Relaxed structures from a DFT study of F on O's site in a stack of amorphous SiO2 between Mo(110) electrodes with 1.8 more O per nm²

They can include metastable forms and reference structures, such as a clean host or a free molecule. Learned potentials proposed many of the starting structures, and made any amorphous part.

A periodic cell (FMo80O87Si42, net moment 1 μB), relaxed in HSE06:
210
Lattice="10.3305 0 0 -0.961 10.8722 0 0.6395 -0.0669 28.3016" pbc="T T T"
Mo 0.246 2.446 0.035
Mo 0.142 5.148 0.009
Mo 2.972 1.75 0.138
Mo 8.021 3.108 0.078
Mo 5.343 3.779 0.099
Mo 2.773 4.309 0.104
Mo 7.767 5.893 0.117
Mo 5.12 6.452 0.078
Mo 2.462 7.189 0.09
Mo -0.056 7.809 0.111
Mo 7.378 8.558 0.089
Mo -0.434 10.658 0.056
Mo 8.176 0.451 0.156
Mo 2.126 9.879 0.223
Mo 9.387 1.382 2.207
Mo 6.746 2.097 2.237
Mo 1.461 3.428 2.224
Mo 9.155 4.103 2.233
Mo 6.533 4.787 2.229
Mo 3.888 5.466 2.192
Mo 8.919 6.806 2.202
Mo 6.245 7.512 2.19
Mo 3.641 8.162 2.244
Mo 0.994 8.87 2.239
Mo 8.695 9.527 2.187
Mo 6.038 10.255 2.212
Mo 3.442 10.86 2.171
Mo 1.678 0.727 2.273
Mo 4.163 2.731 2.253
Mo 1.227 6.127 2.256
Mo 8.205 0.381 4.424
Mo 5.579 1.055 4.445
Mo 2.919 1.714 4.433
Mo 7.987 3.087 4.434
Mo 5.323 3.775 4.445
Mo 2.684 4.44 4.438
Mo 7.722 5.809 4.432
Mo 5.069 6.491 4.439
Mo 2.448 7.163 4.433
Mo -0.206 7.851 4.437
Mo 7.481 8.533 4.423
Mo 4.843 9.204 4.419
Mo -0.457 10.589 4.442
Mo 0.258 2.44 4.468
Mo 0.034 5.148 4.463
Mo 2.201 9.889 4.45
Mo 4.386 0.036 6.592
Mo 6.522 4.764 6.64
Mo 3.852 5.482 6.638
Mo 6.282 7.519 6.585
Mo 1.01 8.879 6.609
Mo 1.69 0.745 6.671
Mo 9.399 1.412 6.706
Mo 6.739 2.075 6.675
Mo 4.092 2.753 6.675
Mo 1.468 3.437 6.659
Mo 9.142 4.133 6.697
Mo 1.231 6.142 6.693
Mo 8.903 6.864 6.656
Mo 3.642 8.171 6.662
Mo 8.685 9.568 6.674
Mo 6.059 10.202 6.655
Mo 5.578 0.986 8.697
Mo 2.966 1.645 8.725
Mo 7.706 5.974 8.73
Mo 5.141 6.461 8.694
Mo 4.838 9.271 8.714
Mo 2.176 9.888 8.693
Mo 8.251 0.521 8.803
Mo -0.025 5.112 8.777
Mo -0.236 7.922 8.791
Mo 0.198 2.575 8.879
Mo 7.864 3.034 8.893
Mo 5.234 3.943 8.902
Mo 2.633 4.349 8.912
Mo 2.51 7.285 8.88
Mo 7.374 8.541 8.936
Mo -0.389 10.412 8.859
O 1.868 2.743 9.969
O 9.354 6.331 10.249
O 9.837 0.717 10.329
O 6.497 3.303 10.527
O 4.101 6.964 10.455
O 7.072 8.582 10.838
Si 1.231 8.881 10.78
Si 4.262 5.36 10.858
O 2.682 5.019 11.273
Si 9.793 6.632 11.82
O 0.647 7.736 11.803
O 1.823 9.938 11.878
Si 9.791 0.678 11.975
Si 6.534 4.01 11.996
O 5.272 5.021 12.131
O 8.098 4.535 12.254
O 0.239 5.291 12.369
Si 7.599 8.682 12.35
O 8.92 1.935 12.48
O 8.348 10.114 12.5
O 0.902 0.898 12.608
Si 1.77 4.794 12.592
O 8.57 7.377 12.613
O 1.898 3.247 13.013
O 4.093 10.091 13.096
O 6.722 2.976 13.274
Si 8.361 3.227 13.265
Si 2.49 10.238 13.297
O 6.4 8.748 13.443
Si 1.745 1.77 13.648
O 3.09 0.882 13.809
O 2.417 5.668 13.77
Si 5.188 9.537 14.155
O 2.024 9.161 14.435
O 9.222 3.535 14.595
O 6.63 -0.013 14.969
O 1.001 2.012 15.08
O 4.429 8.508 15.151
O 5.329 2.401 15.434
Si 2.393 5.42 15.363
Si 2.879 8.437 15.616
Si 0.112 3.245 15.671
O 3.724 4.58 15.735
O 1.062 4.572 15.786
Si 6.287 1.188 15.972
O 2.407 6.923 15.965
O 7.691 1.816 16.443
Si 4.877 3.657 16.351
O 6.232 4.504 16.727
O 2.691 9.298 16.965
O 9.85 2.866 17.147
O 5.531 0.662 17.305
O 5.231 6.807 17.326
Si 8.315 2.592 17.727
O 4.305 3.025 17.73
Si 6.389 5.71 17.795
O 0.279 9.923 17.755
O 7.945 6.146 18.019
F 8.211 10.664 18.034
Si 1.847 10.06 18.085
O 3.138 0.757 18.251
Si 4.545 1.526 18.269
Si 4.452 6.632 18.773
Si 9.371 9.914 18.772
O 2.904 6.136 18.874
O 8.867 8.412 18.986
O 7.9 1.768 19.113
O 0.181 6.358 19.097
Si 8.941 6.815 19.144
O 5.581 5.504 19.236
O 4.631 8.043 19.493
O 2.162 9.397 19.503
O 5.272 1.605 19.706
Si 1.61 6.164 19.886
Si 6.769 1.13 20.108
O 5.79 10.374 20.126
O 9.762 10.653 20.158
O 8.313 6.485 20.589
O 1.513 4.795 20.738
Si 5.158 8.994 20.672
O 1.911 7.325 20.973
Si 2.284 8.898 21.019
O 6.362 8.226 21.421
O 7.018 1.624 21.62
O 3.795 9.205 21.559
Si -0.216 10.456 21.739
Si 7.319 6.96 21.757
O 1.158 9.622 21.91
Si 1.33 4.266 22.248
O 6.408 5.729 22.202
O 10.32 3.347 22.344
O 8.806 9.709 22.326
O 0.997 0.944 22.566
O 2.56 3.275 22.683
O 8.176 7.357 23.069
Si 7.387 1.514 23.169
O 8.952 1.198 23.348
Si 10.342 2.013 23.279
O 4.908 4.13 23.348
O 1.285 5.497 23.308
Si 5.766 5.449 23.641
Si 8.336 8.86 23.608
O 7.247 2.945 23.865
Si 3.584 3.445 23.918
O 6.474 0.44 23.959
O 4.844 6.651 24.156
O 7 9.28 24.413
O 9.591 8.927 24.627
O 4.014 2.163 24.804
O 0.413 2.509 24.772
O 6.876 5.236 24.823
O 4.321 9.07 24.765
Si 1.78 5.574 24.873
Si 5.636 10.022 24.929
O 2.947 4.466 24.992
O 2.449 7.064 25.098
Si 4.02 7.539 25.211
Si 7.241 3.728 25.252
O 0.475 5.032 25.736
Si 10.362 3.418 26.105
O 8.642 3.56 26.058
O 6.031 3.159 26.187
Si 9.712 8.916 26.199
Si 4.532 2.326 26.37
O 5.714 10.398 26.509
O 4.583 7.422 26.772
O 0.86 9.215 26.793
O 9.229 7.512 26.918
O 8.792 10.033 26.99
O 2.466 5.551 27.27
Mo 5.521 9.09 28.172
Mo 6.16 0.845 28.286
